Relaxed surfaces of Sr5Pt2Ag2Sb4Cl2 (R-3m)

Miller indices refer to the conventional cell with roughly a = 4.6 Å, c = 66.9 Å. A slab's termination, or an adsorbate's site, needn't be the most stable one. Unless it was free, the lattice is the bulk crystal's, which may come from another functional.

A (21-34) slab (14 Ag, 14 Cl, 14 Pt, 28 Sb and 35 Sr atoms), relaxed in r2SCAN+rVV10 with the first 41 atoms held:
105
Lattice="12.1974 0 0 -1.7425 22.4539 0 0 0 26.8133" pbc="T T F"
Ag 2.614 6.584 11.424
Sr 0 0 11.511
Ag 7.841 15.87 11.598
Sb 2.614 2.3 11.809
Sb 5.227 6.831 11.907
Cl 7.841 12.293 11.92
Sr 10.455 18.104 11.903
Sr 7.841 9.078 12.21
Pt 0.871 20.312 12.209
Pt 5.227 2.277 12.316
Sr 10.455 13.512 12.316
Sr 7.841 4.485 12.623
Cl 10.455 10.296 12.605
Sb 0.871 15.758 12.619
Sb 3.485 20.289 12.716
Ag 10.455 6.719 12.927
Sr 7.841 0.135 13.014
Ag 3.485 16.006 13.101
Sb 10.455 2.436 13.312
Sb 0.871 6.966 13.41
Cl 3.485 12.429 13.423
Sr 6.099 18.239 13.405
Sr 3.485 9.213 13.713
Pt 8.712 20.447 13.712
Pt 0.871 2.412 13.819
Sr 6.099 13.647 13.819
Sr 3.485 4.62 14.126
Cl 6.099 10.431 14.108
Sb 8.712 15.893 14.122
Sb -0.871 20.424 14.219
Ag 6.099 6.854 14.43
Sr 3.485 0.27 14.517
Ag -0.871 16.141 14.604
Sb 6.099 2.571 14.815
Sb 8.712 7.102 14.913
Cl -0.871 12.564 14.926
Sr 1.742 18.375 14.908
Sr 11.326 9.348 15.216
Pt 4.356 20.582 15.215
Pt 8.712 2.548 15.322
Sr 1.742 13.782 15.322
Pt 2.061 19.946 8.221
Sb 4.572 20.007 8.174
Sr 8.987 4.158 8.545
Ag -0.387 6.461 8.647
Sb 11.33 1.952 8.69
Sb 2.225 6.706 8.693
Cl 4.248 12.031 8.66
Sr 7.089 22.178 8.891
Sr 7.022 17.813 9.1
Sr 4.45 9.043 9.284
Sb 9.306 15.449 9.312
Sr 6.872 13.131 9.409
Cl 7.115 10.093 9.457
Pt 1.53 1.897 9.588
Pt 9.667 20.095 9.623
Sr 4.211 4.241 9.728
Sb 0.043 20.078 9.724
Ag 7.065 6.489 10.027
Sr 2.637 22.305 10.122
Ag -0.415 15.677 10.239
Sb 6.928 2.234 10.276
Sb 9.703 6.808 10.261
Cl -0.018 12.087 10.27
Sr 2.694 17.964 10.437
Pt 9.619 2.162 10.745
Sr 0.103 9.031 10.691
Pt 5.239 20.189 10.711
Sr 2.583 13.267 10.79
Sb 5.127 15.601 10.919
Sr 0.064 4.355 11.082
Cl 2.694 10.237 11.144
Sb 7.794 20.14 11.342
Cl 1.747 10.601 15.533
Sr 11.352 4.807 15.694
Sb 4.261 15.981 15.696
Sb 6.988 20.536 15.717
Sr 11.264 0.405 15.912
Ag 1.769 7.044 16.01
Ag 6.992 16.127 16.19
Sb 1.66 2.556 16.315
Cl 6.942 12.647 16.39
Sr 9.58 18.394 16.376
Pt 4.204 2.652 16.476
Pt 0.218 20.821 16.452
Sb 4.471 7.26 16.559
Sr 7.001 9.626 16.75
Sr 9.546 13.873 16.848
Sr 6.869 4.947 16.964
Sr 6.906 0.517 17.183
Sb 0.074 16.156 17.238
Ag 9.959 7.185 17.301
Cl 9.619 10.768 17.254
Sb 2.675 20.779 17.34
Sr 5.146 18.449 17.622
Pt 11.863 2.701 17.849
Sb 9.353 2.816 17.851
Ag 1.071 18.567 17.891
Cl 2.503 12.743 18.047
Sr 2.731 9.737 18.076
Sb 0.228 7.492 18.18
Sr 5.152 13.865 18.231
Ag 10.105 16.341 18.813
Cl 5.355 10.841 18.856
Sb 7.453 16.287 18.858
